Relaxed structures: Fm-3m TiN(100) on P63/mmc Li3P(0001)

5 cells of TiN(100) on 3 of Li3P(0001), with [001] along [11-20]; the film is strained by +3.6% and −0.3% in the plane and −0.4% along its normal. The learned potential PET-MAD placed the film on the substrate, for up to three pairs of terminations. DFT then relaxed up to 6 Å on each side of the interface, with the rest of the substrate held and the rest of the film rigid, and the same atoms of each slab alone.

The interface (54 Li, 30 N, 18 P and 30 Ti atoms), relaxed in r2SCAN+rVV10:
132
Lattice="4.221 0 0 -2.1105 10.9666 0 0 0 48" pbc="T T F"
Li 2.112 1.22 7.304
Li 0.001 4.876 7.304
Li 2.112 8.531 7.304
P -0.001 2.437 8.438
P 2.11 6.093 8.438
P -0.001 9.748 8.438
Li 4.221 0 8.552
Li 2.11 3.655 8.552
Li 0 7.311 8.552
Li 2.109 1.218 9.728
Li -0.002 4.874 9.728
Li 2.109 8.529 9.728
Li -0.002 2.437 10.963
Li 2.108 6.093 10.963
Li -0.002 9.748 10.963
Li 0 0 12.202
P 2.111 1.218 12.202
Li 2.11 3.655 12.202
P 0 4.874 12.202
Li 0 7.311 12.202
P 2.11 8.53 12.202
Li 0 2.437 13.453
Li 2.111 6.093 13.453
Li 0 9.748 13.453
Li 2.111 1.218 14.717
Li 0 4.874 14.717
Li 2.11 8.53 14.717
Li 0 0 15.969
P 0 2.437 15.969
Li 2.11 3.655 15.969
P 2.111 6.093 15.969
Li 0 7.311 15.969
P 0 9.748 15.969
Li 2.111 1.218 17.22
Li 0 4.874 17.22
Li 2.11 8.53 17.22
Li 0 2.437 18.484
Li 2.111 6.093 18.484
Li 0 9.748 18.484
Li 0 0 19.735
P 2.111 1.218 19.735
Li 2.11 3.655 19.735
P 0 4.874 19.735
Li 0 7.311 19.735
P 2.11 8.53 19.735
Li 0 2.437 20.986
Li 2.111 6.093 20.986
Li 0 9.748 20.986
Li 2.111 1.218 22.251
Li 0 4.874 22.251
Li 2.11 8.53 22.251
Li 2.11 3.665 23.266
Li 4.219 0.001 23.429
Li -0.002 7.337 23.437
P -0.001 2.45 23.453
P 2.109 6.091 23.536
P -0.002 9.752 23.481
Li 2.106 1.161 24.714
Li -0.004 5.097 24.724
Li 2.108 8.561 24.717
Li -0.005 2.544 25.906
Li 2.105 3.837 26
Li -0.003 9.309 26.004
Li 2.106 6.373 26.373
Li -0.006 0.13 26.776
P 2.104 1.566 27.123
P -0.007 4.823 27.142
P 2.107 8.732 27.268
Li -0.007 7.164 27.976
Li -0.008 2.396 28.237
Li -0.008 10.387 28.226
Li 2.103 4.237 28.264
Ti 2.101 2.01 30.246
N -0.01 2.108 30.17
N 2.103 4.409 30.175
Ti -0.008 4.512 30.235
N -0.008 6.635 30.17
N -0.01 10.846 30.198
Ti 2.101 6.673 30.343
Ti -0.009 8.726 30.432
N 2.101 8.74 30.368
Ti 2.101 10.813 30.366
Ti -0.009 2.179 32.269
N 2.102 2.169 32.278
N -0.009 4.348 32.275
Ti 2.101 4.341 32.267
Ti -0.009 6.515 32.346
N 2.101 6.541 32.326
N 2.101 10.938 32.336
N -0.009 8.74 32.386
Ti 2.102 8.737 32.426
Ti -0.01 10.965 32.353
N -0.009 2.166 34.425
Ti 2.102 2.164 34.381
Ti -0.009 4.352 34.381
N 2.101 4.351 34.424
Ti 2.101 6.54 34.417
Ti -0.009 8.739 34.447
Ti 2.102 10.942 34.419
N -0.009 6.545 34.454
N 2.102 8.741 34.494
N -0.009 10.935 34.458
Ti -0.009 2.162 36.55
N 2.103 2.162 36.523
N -0.007 4.355 36.523
Ti 2.101 4.356 36.55
Ti -0.009 6.549 36.55
N 2.103 6.548 36.523
N -0.007 8.742 36.523
Ti 2.102 8.742 36.55
Ti -0.009 10.936 36.55
N 2.103 10.935 36.523
N -0.008 2.16 38.641
Ti 2.101 2.161 38.621
Ti -0.009 4.354 38.621
N 2.103 4.354 38.641
N -0.008 6.547 38.641
Ti 2.101 6.547 38.621
Ti -0.009 8.741 38.621
N 2.103 8.74 38.641
N -0.008 10.934 38.641
Ti 2.101 10.934 38.621
Ti -0.007 2.159 40.606
Ti 2.103 4.352 40.606
Ti -0.007 6.546 40.606
Ti 2.103 8.739 40.606
Ti -0.007 10.932 40.606
N 2.104 2.163 40.773
N -0.007 4.356 40.773
N 2.104 6.55 40.773
N -0.007 8.743 40.773
N 2.104 10.936 40.773

The strained slab of Fm-3m TiN(100) alone (30 N and 30 Ti atoms), relaxed in r2SCAN+rVV10:
60
Lattice="4.221 0 0 -2.1105 10.9666 0 0 0 24" pbc="T T F"
N -0.008 2.163 6.705
N 2.103 4.356 6.706
N -0.008 6.549 6.705
N 2.103 8.743 6.706
N -0.008 10.936 6.706
Ti 2.103 2.163 6.862
Ti -0.008 4.356 6.862
Ti 2.103 6.549 6.862
Ti -0.008 8.742 6.862
Ti 2.103 10.936 6.862
N 2.103 2.163 8.833
N -0.008 4.356 8.832
N 2.103 6.55 8.833
N -0.008 8.743 8.833
N 2.103 10.936 8.833
Ti -0.008 2.163 8.86
Ti 2.103 4.357 8.86
Ti -0.008 6.55 8.859
Ti 2.103 8.743 8.859
Ti -0.008 10.937 8.859
Ti 2.103 2.162 10.921
Ti -0.007 4.356 10.921
Ti 2.103 6.549 10.922
Ti -0.008 8.742 10.922
Ti 2.103 10.936 10.922
N -0.007 2.163 10.97
N 2.103 4.356 10.97
N -0.008 6.549 10.97
N 2.103 8.742 10.97
N -0.008 10.936 10.97
N 2.104 2.163 13.038
N -0.007 4.357 13.038
N 2.104 6.55 13.038
N -0.007 8.743 13.038
N 2.104 10.937 13.038
Ti -0.008 2.164 13.065
Ti 2.102 4.357 13.065
Ti -0.008 6.551 13.065
Ti 2.102 8.744 13.065
Ti -0.008 10.937 13.065
Ti 2.102 2.163 15.136
Ti -0.009 4.356 15.136
Ti 2.102 6.549 15.136
Ti -0.009 8.743 15.136
Ti 2.102 10.936 15.136
N -0.007 2.162 15.156
N 2.103 4.355 15.156
N -0.007 6.549 15.156
N 2.103 8.742 15.156
N -0.007 10.935 15.156
Ti -0.007 2.161 17.122
Ti 2.104 4.354 17.122
Ti -0.007 6.548 17.122
Ti 2.104 8.741 17.122
Ti -0.007 10.934 17.122
N 2.105 2.165 17.288
N -0.006 4.358 17.288
N 2.105 6.551 17.288
N -0.006 8.745 17.288
N 2.105 10.938 17.288
